Relaxed structures from a DFT study of these cases:
- bis(ethylcyclopentadienyl)ruthenium adsorbed on a full inhibitor layer of benzotriazole (bound by benzotriazole → C6H4N3* + ½ H2; 4.7 per nm²) on bare Cu(111)
- the reaction Ru(EtCp)2 → Ru(EtCp)* + EtCp* (Ru(EtCp)2 = bis(ethylcyclopentadienyl)ruthenium) at a full inhibitor layer of benzotriazole (bound by benzotriazole → C6H4N3* + ½ H2; 4.7 per nm²) on bare Cu(111)
- the reaction [C6H4N3]* + Ru(EtCp)2 → EtCp* + [C6H4N3]Ru(EtCp)* (Ru(EtCp)2 = bis(ethylcyclopentadienyl)ruthenium) at a full inhibitor layer of benzotriazole (bound by benzotriazole → C6H4N3* + ½ H2; 4.7 per nm²) on bare Cu(111)
- bis(ethylcyclopentadienyl)ruthenium adsorbed on a full inhibitor layer of benzotriazole (bound by benzotriazole → C6H4N3* + ½ H2; 4.7 per nm²), less one molecule per cell, on bare Cu(111)
- the reaction Ru(EtCp)2 → C14H17Ru* + H* (by C-H scission; Ru(EtCp)2 = bis(ethylcyclopentadienyl)ruthenium) at a full inhibitor layer of benzotriazole (bound by benzotriazole → C6H4N3* + ½ H2; 4.7 per nm²), less one molecule per cell, on bare Cu(111)

They can include metastable forms and reference structures, such as a clean host or a free molecule. Learned potentials proposed many of the starting structures, and made any amorphous part.

A slab (C50Cu108H42N18Ru), relaxed in r2SCAN+rVV10 with the first 54 atoms held:
219
Lattice="13.0813 0 0 -6.5407 11.3288 0 0 0 30" pbc="T T F"
Cu 2.907 0 6
Cu 7.267 0 6
Cu 11.628 0 6
Cu 0.727 1.259 6
Cu 5.087 1.259 6
Cu 9.448 1.259 6
Cu -1.454 2.518 6
Cu 2.907 2.518 6
Cu 7.267 2.518 6
Cu 0.727 3.776 6
Cu 5.087 3.776 6
Cu 9.448 3.776 6
Cu -1.454 5.035 6
Cu 2.907 5.035 6
Cu 7.267 5.035 6
Cu -3.634 6.294 6
Cu 0.727 6.294 6
Cu 5.087 6.294 6
Cu -1.454 7.553 6
Cu 2.907 7.553 6
Cu 7.267 7.553 6
Cu -3.634 8.811 6
Cu 0.727 8.811 6
Cu 5.087 8.811 6
Cu -5.814 10.07 6
Cu -1.453 10.07 6
Cu 2.907 10.07 6
Cu 1.454 0 8.056
Cu 5.814 0 8.056
Cu 10.174 0 8.056
Cu -0.727 1.259 8.056
Cu 3.634 1.259 8.056
Cu 7.994 1.259 8.056
Cu 1.454 2.518 8.056
Cu 5.814 2.518 8.056
Cu 10.174 2.518 8.056
Cu -0.727 3.776 8.056
Cu 3.634 3.776 8.056
Cu 7.994 3.776 8.056
Cu -2.907 5.035 8.056
Cu 1.454 5.035 8.056
Cu 5.814 5.035 8.056
Cu -0.727 6.294 8.056
Cu 3.634 6.294 8.056
Cu 7.994 6.294 8.056
Cu -2.907 7.553 8.056
Cu 1.454 7.553 8.056
Cu 5.814 7.553 8.056
Cu -5.087 8.811 8.056
Cu -0.727 8.811 8.056
Cu 3.634 8.811 8.056
Cu -2.907 10.07 8.056
Cu 1.454 10.07 8.056
Cu 5.814 10.07 8.056
Cu 4.368 0.001 10.107
Cu 2.17 1.245 10.069
Cu 6.527 1.217 10.126
Cu 10.92 1.247 10.117
Cu -0.025 2.499 10.078
Cu 4.378 2.505 10.129
Cu 8.703 2.522 10.089
Cu 2.181 3.772 10.097
Cu 6.518 3.769 10.077
Cu -0.039 5.016 10.102
Cu 8.719 5.026 10.106
Cu -2.199 6.272 10.074
Cu 2.192 6.274 10.105
Cu 6.509 6.307 10.146
Cu 0.011 7.548 10.093
Cu 4.349 7.538 10.071
Cu -2.207 8.798 10.089
Cu 2.176 8.795 10.148
Cu 6.552 8.78 10.1
Cu -4.359 10.046 10.076
Cu 0.021 10.047 10.11
Cu 4.335 10.081 10.129
Cu 2.173 11.312 10.069
Cu 6.529 11.304 10.093
Cu 10.887 3.758 10.162
Cu 4.349 5.017 10.162
Cu 8.715 7.534 10.159
Cu 9.453 1.259 12.036
Cu 2.892 0.001 12.084
Cu 0.761 1.241 12.082
Cu 2.881 2.46 12.087
Cu 7.231 2.488 12.079
Cu 0.689 3.747 12.081
Cu 7.239 5.032 12.069
Cu 0.712 6.242 12.08
Cu -3.611 6.301 12.149
Cu -1.457 7.553 12.052
Cu 2.921 7.576 12.13
Cu 5.103 8.816 12.054
Cu -5.792 10.05 12.082
Cu -1.433 10.041 12.075
Cu 7.307 0.004 12.162
Cu 5.06 1.141 12.231
Cu -1.447 2.553 12.192
Cu 9.335 3.677 12.174
Cu 5.09 3.81 12.185
Cu 2.807 4.898 12.197
Cu -1.433 5.082 12.207
Cu 5.065 6.332 12.205
Cu 0.666 8.68 12.211
Cu -3.564 8.869 12.182
Cu 2.926 10.099 12.184
Cu 5.111 11.253 12.199
Cu 7.231 7.497 12.252
N -2.664 5.44 13.847
N 3.771 6.768 13.821
N 1.729 10.496 13.846
N 12.045 0.55 14.022
N -0.947 1.908 13.984
N 5.472 3.156 13.988
N 9.634 4.316 13.999
N 3.063 5.598 14.012
N -4.261 8.822 13.999
N 1.009 9.337 14.04
N 5.339 1.804 14.06
N 7.818 7.908 14.107
H 9.605 1.525 14.846
H 4.978 9.206 14.819
H -1.141 7.642 14.948
H -0.184 4.442 15.124
H 6.121 5.727 15.123
C -2.465 5.917 15.113
C 3.851 7.354 15.055
H -2.431 10.765 15.098
C 1.959 10.998 15.096
N 12.416 0.041 15.164
C -0.476 2.288 15.199
C 5.825 3.569 15.229
N 9.328 4.066 15.228
N 2.706 5.414 15.239
C -4.027 9.284 15.25
N 5.575 1.328 15.252
N 7.412 7.741 15.334
N 0.772 9.088 15.286
C 9.17 0.81 15.534
C 4.452 8.534 15.487
C -1.704 6.981 15.597
C -0.136 3.539 15.72
C 6.125 4.834 15.735
C -3.125 10.233 15.738
C -0.322 1.099 15.95
C 3.179 6.49 15.942
C 5.878 2.406 16.03
C 9.922 5.046 15.977
C 1.348 10.103 15.998
C -4.919 8.588 16.096
C 4.373 8.808 16.836
C 9.233 1.003 16.898
C 0.302 3.559 17.026
C -1.678 7.144 16.967
C 6.473 4.894 17.066
C -3.151 10.459 17.097
H 4.826 9.721 17.205
C 0.114 1.139 17.279
H 9.743 1.881 17.277
C 3.098 6.781 17.305
C 6.217 2.488 17.385
C 9.947 5.231 17.362
H -1.099 7.963 17.378
C 1.406 10.317 17.377
H 0.597 4.501 17.472
H 6.731 5.858 17.491
C -4.927 8.825 17.475
H -2.473 11.194 17.517
C 3.711 7.942 17.732
C 8.637 0.103 17.807
C 0.405 2.382 17.801
C -2.388 6.289 17.837
H 0.233 0.228 17.852
C 6.515 3.74 17.88
H 6.254 1.602 18.004
H 9.404 4.563 18.019
H 2.596 6.116 17.997
C -4.035 9.762 17.955
H 7.474 8.291 18.129
H 0.943 9.622 18.068
H 3.185 3.703 18.209
H 0.745 2.477 18.825
H 0.449 6.34 18.813
H 3.675 8.202 18.785
H 8.715 0.307 18.869
H 6.777 3.847 18.927
H -2.333 6.471 18.904
H -4.008 9.978 19.017
C 3.4 3.801 19.263
H 4.584 5.689 19.352
C 4.15 4.851 19.874
C 0.546 6.079 19.855
H -0.633 4.189 20
H 2.457 1.975 20.152
C 3.017 2.887 20.29
C -0.037 4.943 20.493
Ru 2.139 4.845 20.717
H 1.785 7.751 20.679
C 1.245 6.831 20.847
H 5.533 7.082 21.025
C 4.233 4.599 21.281
C 3.526 3.378 21.531
H -1.049 2.51 21.673
C 0.298 4.98 21.886
H 4.039 7.311 21.933
C 5.046 6.894 21.984
H 0.645 2.219 22.068
C 1.09 6.156 22.096
C 4.989 5.402 22.292
H 6.011 5.008 22.358
C -0.302 2.588 22.466
H 3.406 2.912 22.499
H 5.607 7.43 22.751
C -0.151 4.026 22.947
H 1.498 6.472 23.046
H -0.616 1.934 23.281
H 4.538 5.242 23.276
H -1.109 4.375 23.353
H 0.562 4.066 23.776

A slab (C50Cu108H42N18Ru), relaxed in r2SCAN+rVV10 with the first 54 atoms held:
219
Lattice="13.0813 0 0 -6.5407 11.3288 0 0 0 30" pbc="T T F"
Cu 2.907 0 6
Cu 7.267 0 6
Cu 11.628 0 6
Cu 0.727 1.259 6
Cu 5.087 1.259 6
Cu 9.448 1.259 6
Cu -1.454 2.518 6
Cu 2.907 2.518 6
Cu 7.267 2.518 6
Cu 0.727 3.776 6
Cu 5.087 3.776 6
Cu 9.448 3.776 6
Cu -1.454 5.035 6
Cu 2.907 5.035 6
Cu 7.267 5.035 6
Cu -3.634 6.294 6
Cu 0.727 6.294 6
Cu 5.087 6.294 6
Cu -1.454 7.553 6
Cu 2.907 7.553 6
Cu 7.267 7.553 6
Cu -3.634 8.811 6
Cu 0.727 8.811 6
Cu 5.087 8.811 6
Cu -5.814 10.07 6
Cu -1.453 10.07 6
Cu 2.907 10.07 6
Cu 1.454 0 8.056
Cu 5.814 0 8.056
Cu 10.174 0 8.056
Cu -0.727 1.259 8.056
Cu 3.634 1.259 8.056
Cu 7.994 1.259 8.056
Cu 1.454 2.518 8.056
Cu 5.814 2.518 8.056
Cu 10.174 2.518 8.056
Cu -0.727 3.776 8.056
Cu 3.634 3.776 8.056
Cu 7.994 3.776 8.056
Cu -2.907 5.035 8.056
Cu 1.454 5.035 8.056
Cu 5.814 5.035 8.056
Cu -0.727 6.294 8.056
Cu 3.634 6.294 8.056
Cu 7.994 6.294 8.056
Cu -2.907 7.553 8.056
Cu 1.454 7.553 8.056
Cu 5.814 7.553 8.056
Cu -5.087 8.811 8.056
Cu -0.727 8.811 8.056
Cu 3.634 8.811 8.056
Cu -2.907 10.07 8.056
Cu 1.454 10.07 8.056
Cu 5.814 10.07 8.056
Cu 4.366 0 10.107
Cu 2.173 1.245 10.067
Cu 6.526 1.217 10.126
Cu 10.915 1.252 10.116
Cu -0.029 2.501 10.083
Cu 4.378 2.506 10.132
Cu 8.698 2.521 10.083
Cu 2.184 3.774 10.102
Cu 6.517 3.77 10.08
Cu -0.037 5.015 10.104
Cu 8.717 5.025 10.098
Cu -2.197 6.268 10.077
Cu 2.194 6.273 10.105
Cu 6.511 6.309 10.148
Cu 0.009 7.546 10.093
Cu 4.35 7.539 10.069
Cu -2.207 8.795 10.089
Cu 2.174 8.795 10.145
Cu 6.553 8.779 10.103
Cu -4.358 10.043 10.083
Cu 0.018 10.046 10.11
Cu 4.333 10.079 10.121
Cu 2.171 11.312 10.069
Cu 6.528 11.304 10.085
Cu 10.89 3.755 10.167
Cu 4.351 5.018 10.168
Cu 8.716 7.535 10.158
Cu 9.443 1.265 12.034
Cu 0.76 1.241 12.066
Cu 2.882 2.459 12.091
Cu 7.224 2.487 12.082
Cu 0.696 3.742 12.085
Cu 7.237 5.038 12.07
Cu 0.719 6.242 12.078
Cu -3.612 6.284 12.137
Cu -1.46 7.544 12.055
Cu 2.924 7.581 12.123
Cu 5.105 8.824 12.05
Cu -1.436 10.036 12.075
Cu -5.8 10.054 12.083
Cu -3.654 11.323 12.09
Cu 7.303 0 12.162
Cu 5.056 1.135 12.225
Cu -1.447 2.548 12.223
Cu 9.325 3.683 12.153
Cu 5.092 3.81 12.197
Cu 2.813 4.904 12.211
Cu -1.42 5.077 12.211
Cu 5.075 6.339 12.203
Cu 0.663 8.678 12.208
Cu -3.566 8.86 12.191
Cu 2.922 10.102 12.179
Cu 5.093 11.268 12.172
Cu 7.241 7.509 12.269
N 3.803 6.796 13.813
N 1.736 10.485 13.848
N -2.544 5.317 13.878
N 12.022 0.517 13.997
N -0.967 1.877 14.035
N 5.469 3.137 13.999
N 9.631 4.289 13.973
N 3.079 5.639 14.02
N -4.155 8.707 14.036
N 1.017 9.325 14.036
N 5.315 1.786 14.057
N 7.87 7.858 14.129
H 5.061 9.219 14.775
H 9.594 1.519 14.859
C 3.896 7.395 15.039
N 6.101 11.256 14.986
C -0.223 2.166 15.138
H -0.855 7.338 15.08
C 1.945 10.993 15.1
N 9.235 4.059 15.183
H 0.074 4.324 15.183
H 6.102 5.688 15.184
C -2.352 5.751 15.158
H -2.175 10.476 15.17
N 5.479 1.299 15.255
C 5.757 3.537 15.261
N 2.726 5.478 15.25
C -3.849 9.081 15.3
N 0.764 9.078 15.28
N 7.488 7.651 15.359
C 9.145 0.81 15.544
C 4.517 8.571 15.452
C 0.093 0.924 15.74
C 0.271 3.368 15.654
C -1.51 6.727 15.691
C 6.045 4.795 15.793
C -2.868 9.938 15.806
C 3.218 6.552 15.941
C 9.9 4.952 15.974
C 1.325 10.098 15.996
C 5.747 2.369 16.057
C -4.762 8.401 16.139
C 1.075 3.272 16.771
C 4.443 8.867 16.796
C 0.893 0.846 16.884
C 9.175 1.015 16.907
C 6.298 4.845 17.145
C -1.544 6.88 17.061
H 1.514 4.172 17.178
H 4.912 9.777 17.154
C -2.827 10.078 17.176
H 9.67 1.9 17.292
C 3.156 6.856 17.303
H -5.403 11.218 17.325
C 1.38 2.035 17.379
C 5.995 2.44 17.432
C 9.866 5.13 17.361
C 1.352 10.323 17.375
H -0.906 7.628 17.517
C -4.703 8.556 17.529
H 6.538 5.803 17.593
H -2.083 10.737 17.61
C 3.777 8.021 17.708
C 8.563 0.119 17.811
C -2.389 6.102 17.883
H 5.987 1.549 18.047
C 6.266 3.687 17.956
H 9.214 4.526 17.981
H 2.661 6.197 18.009
C -3.725 9.393 18.027
H 0.875 9.633 18.061
H 2.03 2.028 18.246
H 7.685 8.033 18.178
H -1.157 3.466 18.7
H 0.235 5.454 18.715
H 3.758 8.301 18.756
H 8.614 0.333 18.873
H 6.458 3.785 19.018
H -2.377 6.281 18.951
H 3.557 3.817 19.077
H -3.642 9.536 19.099
H 4.851 6.107 19.449
H 1.637 7.563 19.649
H 11.24 2.191 19.708
C -1.093 2.986 19.678
C 0.314 5.754 19.749
H -0.106 2.53 19.754
C 3.421 3.899 20.147
C 1.057 6.874 20.245
C 4.981 5.958 20.523
H 2.08 2.169 20.649
H -2.322 4.41 20.717
H 6.005 5.583 20.656
C -1.314 3.981 20.808
C -0.333 5.111 20.855
H 5.546 8.024 20.859
C 2.649 3.026 20.976
C 4.024 4.901 20.978
Ru 1.843 5.044 21.117
H 3.83 7.678 21.145
C 4.844 7.288 21.254
C 0.888 6.92 21.663
H -1.296 3.465 21.773
C 0.037 5.835 22.035
C 2.763 3.488 22.324
C 3.608 4.64 22.324
H 5.042 7.181 22.323
H 1.332 7.641 22.333
H -0.28 5.592 23.04
H 2.289 3.046 23.188
H 3.88 5.219 23.194

A slab (C50Cu108H42N18Ru), relaxed in r2SCAN+rVV10 with the first 54 atoms held:
219
Lattice="13.0813 0 0 -6.5407 11.3288 0 0 0 30" pbc="T T F"
Cu 2.907 0 6
Cu 7.267 0 6
Cu 11.628 0 6
Cu 0.727 1.259 6
Cu 5.087 1.259 6
Cu 9.448 1.259 6
Cu -1.454 2.518 6
Cu 2.907 2.518 6
Cu 7.267 2.518 6
Cu 0.727 3.776 6
Cu 5.087 3.776 6
Cu 9.448 3.776 6
Cu -1.454 5.035 6
Cu 2.907 5.035 6
Cu 7.267 5.035 6
Cu -3.634 6.294 6
Cu 0.727 6.294 6
Cu 5.087 6.294 6
Cu -1.454 7.553 6
Cu 2.907 7.553 6
Cu 7.267 7.553 6
Cu -3.634 8.811 6
Cu 0.727 8.811 6
Cu 5.087 8.811 6
Cu -5.814 10.07 6
Cu -1.453 10.07 6
Cu 2.907 10.07 6
Cu 1.454 0 8.056
Cu 5.814 0 8.056
Cu 10.174 0 8.056
Cu -0.727 1.259 8.056
Cu 3.634 1.259 8.056
Cu 7.994 1.259 8.056
Cu 1.454 2.518 8.056
Cu 5.814 2.518 8.056
Cu 10.174 2.518 8.056
Cu -0.727 3.776 8.056
Cu 3.634 3.776 8.056
Cu 7.994 3.776 8.056
Cu -2.907 5.035 8.056
Cu 1.454 5.035 8.056
Cu 5.814 5.035 8.056
Cu -0.727 6.294 8.056
Cu 3.634 6.294 8.056
Cu 7.994 6.294 8.056
Cu -2.907 7.553 8.056
Cu 1.454 7.553 8.056
Cu 5.814 7.553 8.056
Cu -5.087 8.811 8.056
Cu -0.727 8.811 8.056
Cu 3.634 8.811 8.056
Cu -2.907 10.07 8.056
Cu 1.454 10.07 8.056
Cu 5.814 10.07 8.056
Cu 2.177 1.225 10.101
Cu 10.877 1.243 10.076
Cu 0.009 2.502 10.08
Cu 4.352 2.477 10.073
Cu 8.678 2.529 10.147
Cu 6.545 3.749 10.141
Cu 2.202 3.781 10.124
Cu 10.881 3.772 10.103
Cu -0.02 5.02 10.085
Cu 4.347 5.016 10.098
Cu -2.207 6.257 10.136
Cu 2.203 6.267 10.096
Cu 6.532 6.262 10.083
Cu 0.009 7.537 10.063
Cu 8.728 7.511 10.073
Cu 4.354 7.55 10.115
Cu -2.167 8.799 10.068
Cu 2.173 8.822 10.108
Cu 6.524 8.791 10.092
Cu 4.356 10.044 10.103
Cu -4.366 10.071 10.078
Cu -0.008 10.093 10.101
Cu 2.149 11.324 10.11
Cu 6.509 11.319 10.1
Cu 6.534 1.25 10.195
Cu 8.717 5.024 10.173
Cu -2.2 11.303 10.156
Cu -3.635 8.81 12.023
Cu 11.619 0.025 12.136
Cu 0.729 1.213 12.149
Cu 4.984 1.211 12.145
Cu 9.435 1.287 12.081
Cu -1.413 2.483 12.054
Cu 2.856 2.466 12.106
Cu 5.038 3.726 12.063
Cu 0.753 3.751 12.075
Cu 5.06 6.245 12.088
Cu 0.75 6.263 12.063
Cu -1.45 7.515 12.068
Cu 7.283 7.545 12.051
Cu 2.858 7.605 12.087
Cu 0.69 8.772 12.072
Cu -1.484 10.021 12.147
Cu 2.91 10.119 12.13
Cu 7.27 10.062 12.063
Cu 9.439 3.72 12.186
Cu -1.357 5.044 12.179
Cu 7.182 5.002 12.157
Cu 5.153 8.712 12.196
Cu 7.311 0.034 12.263
Cu 2.938 4.956 12.305
Cu -3.595 6.344 12.254
Cu -3.696 11.306 12.326
Cu 7.238 2.514 12.379
N -0.247 9.431 13.758
N 4.111 10.539 13.812
N 2.628 7.08 13.935
N 5.151 1.692 14.011
N 10.226 3.742 14.009
N -1.736 4.503 14.016
N 7.519 5.578 13.982
N 4.775 9.371 14.042
H 1.55 2.821 14.091
N 8.697 6.233 14.109
N 0.496 10.504 14.139
N 3.253 5.897 14.17
H -2.983 9.183 14.222
H 7.391 9.578 14.158
N 6.311 2.255 14.36
H -0.864 1.629 14.522
N -0.608 8.647 14.762
C -5.011 9.876 14.949
N 3.801 11.19 14.918
N 4.368 1.408 15.047
C 1.242 2.269 14.98
N 2.289 7.735 15.009
C -3.589 9.67 14.973
N 6.898 5.379 15.113
Ru 2.509 0.454 15.17
N 9.826 3.41 15.205
C -0.109 1.878 15.259
C -1.398 4.673 15.314
H 0.416 5.862 15.343
C 8.848 6.454 15.441
C 4.884 9.269 15.38
C 3.352 5.82 15.525
C 0.611 10.397 15.482
C 6.29 2.335 15.722
H -2.307 7.401 15.712
H 5.918 7.411 15.765
C -0.338 5.346 15.925
C -0.091 9.224 15.865
C 4.271 10.423 15.929
H 4.598 4.117 15.968
H 8.375 0.717 16.143
C 10.701 3.992 16.068
C 7.706 5.911 16.068
C 2.71 6.966 16.05
C 5.073 1.775 16.156
C 1.89 2.419 16.241
C -3.204 7.031 16.19
C 5.479 8.299 16.193
C -5.4 10.415 16.2
H 8.126 3.27 16.311
C -3.135 10.088 16.251
H 2.786 2.991 16.404
C 4.009 4.925 16.371
C 1.238 11.198 16.442
H 6.689 10.697 16.5
C -0.292 1.854 16.642
H -2.119 10.076 16.601
C 7.196 2.85 16.655
C -4.25 10.483 17.036
H 11.88 1.572 17.141
C -0.216 8.855 17.211
C 0.901 2.226 17.263
C -0.326 5.342 17.303
C 4.252 10.63 17.317
C 2.638 7.196 17.428
C 4.747 1.685 17.512
C 10.718 4.012 17.466
C 7.541 5.96 17.458
H -0.729 7.944 17.485
C 5.46 8.528 17.549
C -3.381 7.067 17.554
H 10.327 0.18 17.742
C 3.917 5.154 17.729
H 3.799 1.27 17.816
H 0.481 5.847 17.82
H 2.178 8.094 17.812
C 1.071 10.842 17.761
H 6.653 5.549 17.919
C 6.869 2.756 17.988
H 9.95 3.513 18.044
C -1.333 4.704 18.062
C 0.347 9.692 18.146
C 4.855 9.678 18.106
C 8.548 6.553 18.185
H -2.596 7.475 18.175
H 5.913 7.804 18.212
C 3.226 6.265 18.253
C 5.663 2.168 18.418
H 4.405 4.466 18.408
H 8.056 0.129 18.534
C -4.288 10.689 18.52
C 1.1 2.541 18.707
H 7.557 3.149 18.729
H 1.985 0.385 18.757
H 1.096 3.635 18.804
H -5.132 10.085 18.876
H 2.112 2.258 19.021
H -2.154 10.851 18.956
H -1.281 4.76 19.144
H -2.81 9.236 19.156
H 0.259 9.455 19.2
H 4.862 9.804 19.183
H 3.203 6.411 19.328
H 8.47 6.613 19.265
C -3.031 10.294 19.284
H -0.941 2.328 19.389
H 5.446 2.108 19.48
H 0.012 0.86 19.562
C 0.05 1.949 19.641
H -3.171 10.482 20.35
H 0.257 2.211 20.68

A slab (C50Cu108H42N18Ru), relaxed in r2SCAN+rVV10 with the first 54 atoms held:
219
Lattice="13.0813 0 0 -6.5407 11.3288 0 0 0 30" pbc="T T F"
Cu 2.907 0 6
Cu 7.267 0 6
Cu 11.628 0 6
Cu 0.727 1.259 6
Cu 5.087 1.259 6
Cu 9.448 1.259 6
Cu -1.454 2.518 6
Cu 2.907 2.518 6
Cu 7.267 2.518 6
Cu 0.727 3.776 6
Cu 5.087 3.776 6
Cu 9.448 3.776 6
Cu -1.454 5.035 6
Cu 2.907 5.035 6
Cu 7.267 5.035 6
Cu -3.634 6.294 6
Cu 0.727 6.294 6
Cu 5.087 6.294 6
Cu -1.454 7.553 6
Cu 2.907 7.553 6
Cu 7.267 7.553 6
Cu -3.634 8.811 6
Cu 0.727 8.811 6
Cu 5.087 8.811 6
Cu -5.814 10.07 6
Cu -1.453 10.07 6
Cu 2.907 10.07 6
Cu 1.454 0 8.056
Cu 5.814 0 8.056
Cu 10.174 0 8.056
Cu -0.727 1.259 8.056
Cu 3.634 1.259 8.056
Cu 7.994 1.259 8.056
Cu 1.454 2.518 8.056
Cu 5.814 2.518 8.056
Cu 10.174 2.518 8.056
Cu -0.727 3.776 8.056
Cu 3.634 3.776 8.056
Cu 7.994 3.776 8.056
Cu -2.907 5.035 8.056
Cu 1.454 5.035 8.056
Cu 5.814 5.035 8.056
Cu -0.727 6.294 8.056
Cu 3.634 6.294 8.056
Cu 7.994 6.294 8.056
Cu -2.907 7.553 8.056
Cu 1.454 7.553 8.056
Cu 5.814 7.553 8.056
Cu -5.087 8.811 8.056
Cu -0.727 8.811 8.056
Cu 3.634 8.811 8.056
Cu -2.907 10.07 8.056
Cu 1.454 10.07 8.056
Cu 5.814 10.07 8.056
Cu 4.368 0.017 10.085
Cu 6.507 1.227 10.12
Cu 10.922 1.247 10.103
Cu 2.183 1.271 10.115
Cu -0.026 2.505 10.109
Cu 8.701 2.517 10.09
Cu 2.176 3.738 10.124
Cu 6.509 3.764 10.072
Cu 4.345 5.006 10.098
Cu 8.721 5.017 10.107
Cu -2.2 6.255 10.071
Cu 2.159 6.277 10.107
Cu 6.544 6.31 10.107
Cu 0.009 7.52 10.105
Cu 4.334 7.54 10.064
Cu -2.203 8.802 10.08
Cu 2.165 8.794 10.131
Cu 6.55 8.791 10.094
Cu -4.347 10.068 10.08
Cu 0.009 10.05 10.091
Cu 4.335 10.063 10.109
Cu -6.527 11.321 10.082
Cu 2.177 11.31 10.057
Cu 4.332 2.494 10.235
Cu 10.893 3.741 10.177
Cu -0.029 5.025 10.156
Cu 8.716 7.544 10.162
Cu 9.472 1.253 12.027
Cu -1.488 7.537 12.03
Cu 2.922 0.039 12.107
Cu 7.336 0.027 12.107
Cu 0.773 1.246 12.11
Cu 7.222 2.494 12.069
Cu 0.712 3.746 12.125
Cu 2.891 4.992 12.094
Cu 7.244 5.043 12.063
Cu -3.639 6.305 12.147
Cu 5.076 6.295 12.074
Cu 2.976 7.565 12.118
Cu 0.621 8.711 12.135
Cu 5.098 8.777 12.066
Cu -5.779 10.061 12.064
Cu -1.447 10.057 12.076
Cu 5.11 11.217 12.091
Cu 9.336 3.66 12.18
Cu 5.056 3.858 12.174
Cu -1.485 5.049 12.211
Cu 0.677 6.207 12.216
Cu -3.582 8.85 12.169
Cu 2.913 10.081 12.179
Cu 5.096 1.177 12.327
Cu -1.433 2.521 12.262
Cu 7.204 7.512 12.283
Cu 2.794 2.54 12.594
H -2.239 11.157 13.06
N -2.735 5.46 13.849
N 1.632 10.528 13.803
N 12.018 0.354 13.912
N 5.653 3.358 13.949
N 2.568 7.128 13.943
N 9.569 4.332 14.004
N 1.418 6.409 14.031
N -4.247 8.9 13.997
N 0.8 9.441 13.953
N 12.003 1.705 14.069
N 5.721 2.004 14.051
N 7.733 8.111 14.12
C 2.472 2.192 14.59
H 1.674 1.456 14.732
H 3.415 1.67 14.777
H 9.545 1.492 14.867
H -1.231 7.669 14.945
H 5.922 6.024 14.99
N 5.613 11.019 15.028
C -2.581 5.968 15.11
H 4.766 8.599 15.1
H -2.138 10.556 15.104
C 1.858 10.991 15.068
N 6.053 1.599 15.249
C 5.984 3.852 15.162
N 9.224 4.11 15.229
C 2.984 7.344 15.21
N 0.503 9.196 15.185
C -3.944 9.338 15.244
H 2.941 4.208 15.268
N 1.082 6.129 15.255
N 7.312 8.017 15.348
C -0.949 1.912 15.4
C 9.086 0.774 15.537
H 1.273 3.752 15.493
C 2.293 3.377 15.559
C 6.116 5.164 15.62
C -1.819 7.029 15.591
H -0.94 4.062 15.702
C 4.06 8.069 15.728
C -2.902 10.129 15.742
C 1.16 10.129 15.935
C 12.213 0.633 16.003
C 6.243 2.733 15.983
C 9.785 5.113 15.972
C 2.045 6.69 16.038
C -4.914 8.764 16.098
C -0.938 3.081 16.16
C 9.106 0.953 16.902
C 6.536 5.316 16.922
C 2.672 3.006 16.984
C -1.801 7.205 16.956
C 4.173 8.084 17.101
C -2.86 10.306 17.105
H 9.614 1.82 17.305
C 6.653 2.91 17.307
H 6.671 6.317 17.309
C 1.202 10.306 17.32
C 12.247 0.49 17.395
H 1.631 1.071 17.375
C 9.803 5.311 17.355
C 2.2 6.687 17.423
H -1.204 8.011 17.366
C -0.901 2.923 17.525
H 4.114 4.617 17.498
H 4.993 8.634 17.55
C -4.861 8.964 17.482
H -2.06 10.904 17.525
C 2.359 1.804 17.684
C 8.471 0.053 17.784
C 3.673 3.667 17.754
C 6.795 4.204 17.752
C -2.534 6.37 17.825
H 6.827 2.058 17.949
C 3.269 7.392 17.937
H 5.742 10.84 17.853
H 9.275 4.639 18.015
H 1.537 6.105 18.043
H 0.693 9.62 17.987
C -3.825 9.733 17.965
C -0.865 1.648 18.136
H -0.889 3.81 18.141
H 7.491 8.51 18.142
C 3.26 1.653 18.783
C 4.087 2.818 18.824
H 7.093 4.384 18.78
H 8.542 0.231 18.851
H -2.502 6.566 18.891
H 3.43 7.407 19.01
H -3.74 9.897 19.033
H -0.271 6.213 19.134
H -0.836 1.584 19.216
Ru 2.106 3.354 19.316
H 3.313 0.809 19.454
H 4.88 3.017 19.529
H 1.063 7.032 19.922
C 0.282 6.283 20.074
H -0.811 3.565 20.173
C 0.902 4.966 20.414
C 0.209 3.723 20.489
H -1.104 7.724 20.931
C 2.195 4.761 20.983
C 1.042 2.759 21.118
H 2.959 5.517 21.093
C -0.664 6.756 21.181
H 0.786 1.733 21.334
H -1.476 6.041 21.33
C 2.283 3.402 21.429
H 3.13 2.946 21.921
H -0.133 6.855 22.13
